Relaxed crystal structures

LiMg2Si (F-43m), relaxed in r2SCAN:
{"group": "F-43m", "cell": {"a": 6.586}, "sites": [["Si", "4a", 0, 0, 0], ["Mg", "4c", 0.25, 0.25, 0.25], ["Mg", "4b", 0.5, 0.5, 0.5], ["Li", "4d", 0.75, 0.75, 0.75]]}

Li5MgAlSi (R3m), relaxed in r2SCAN:
{"group": "R3m", "cell": {"a": 4.527, "c": 22.232}, "sites": [["Si", "3a", 0, 0, 0], ["Mg", "3a", 0, 0, 0.1221], ["Li", "3a", 0, 0, 0.2572], ["Li", "3a", 0, 0, 0.3733], ["Al", "3a", 0, 0, 0.5034], ["Li", "3a", 0, 0, 0.6286], ["Li", "3a", 0, 0, 0.7418], ["Li", "3a", 0, 0, 0.8793]]}

Li4Mg2GaAl (P-4m2), relaxed in PBE:
{"group": "P-4m2", "cell": {"a": 4.64, "c": 6.624}, "sites": [["Al", "1a", 0, 0, 0], ["Ga", "1c", 0.5, 0.5, 0.5], ["Li", "1b", 0.5, 0.5, 0], ["Li", "1d", 0, 0, 0.5], ["Mg", "2g", 0, 0.5, 0.2558], ["Li", "2g", 0, 0.5, 0.7445]]}

Li4Mg2AlSi (P-4m2), relaxed in r2SCAN:
{"group": "P-4m2", "cell": {"a": 4.523, "c": 6.707}, "sites": [["Al", "1a", 0, 0, 0], ["Si", "1c", 0.5, 0.5, 0.5], ["Li", "1b", 0.5, 0.5, 0], ["Li", "1d", 0, 0, 0.5], ["Mg", "2g", 0, 0.5, 0.2597], ["Li", "2g", 0, 0.5, 0.7386]]}

Li4Mg2AlSi (P3m1), relaxed in r2SCAN:
{"group": "P3m1", "cell": {"a": 4.531, "c": 8.275}, "sites": [["Si", "1b", "1/3", "2/3", 0.25], ["Al", "1c", "2/3", "1/3", 0.749], ["Li", "1a", 0, 0, 0.2824], ["Li", "1a", 0, 0, 0.7815], ["Mg", "1b", "1/3", "2/3", 0.5801], ["Mg", "1c", "2/3", "1/3", 0.0961], ["Li", "1b", "1/3", "2/3", 0.9292], ["Li", "1c", "2/3", "1/3", 0.4155]]}

Li4Mg2AlSi (R-3m), relaxed in r2SCAN:
{"group": "R-3m", "cell": {"a": 4.546, "c": 23.009}, "sites": [["Si", "3a", 0, 0, 0], ["Al", "3b", 0, 0, 0.5], ["Li", "6c", 0, 0, 0.117], ["Li", "6c", 0, 0, 0.2321], ["Mg", "6c", 0, 0, 0.3752]]}

Li5MgGaAl (R3m), relaxed in r2SCAN:
{"group": "R3m", "cell": {"a": 4.587, "c": 22.532}, "sites": [["Ga", "3a", 0, 0, 0], ["Li", "3a", 0, 0, 0.1224], ["Li", "3a", 0, 0, 0.246], ["Mg", "3a", 0, 0, 0.3739], ["Al", "3a", 0, 0, 0.5026], ["Li", "3a", 0, 0, 0.6301], ["Li", "3a", 0, 0, 0.7582], ["Li", "3a", 0, 0, 0.8803]]}
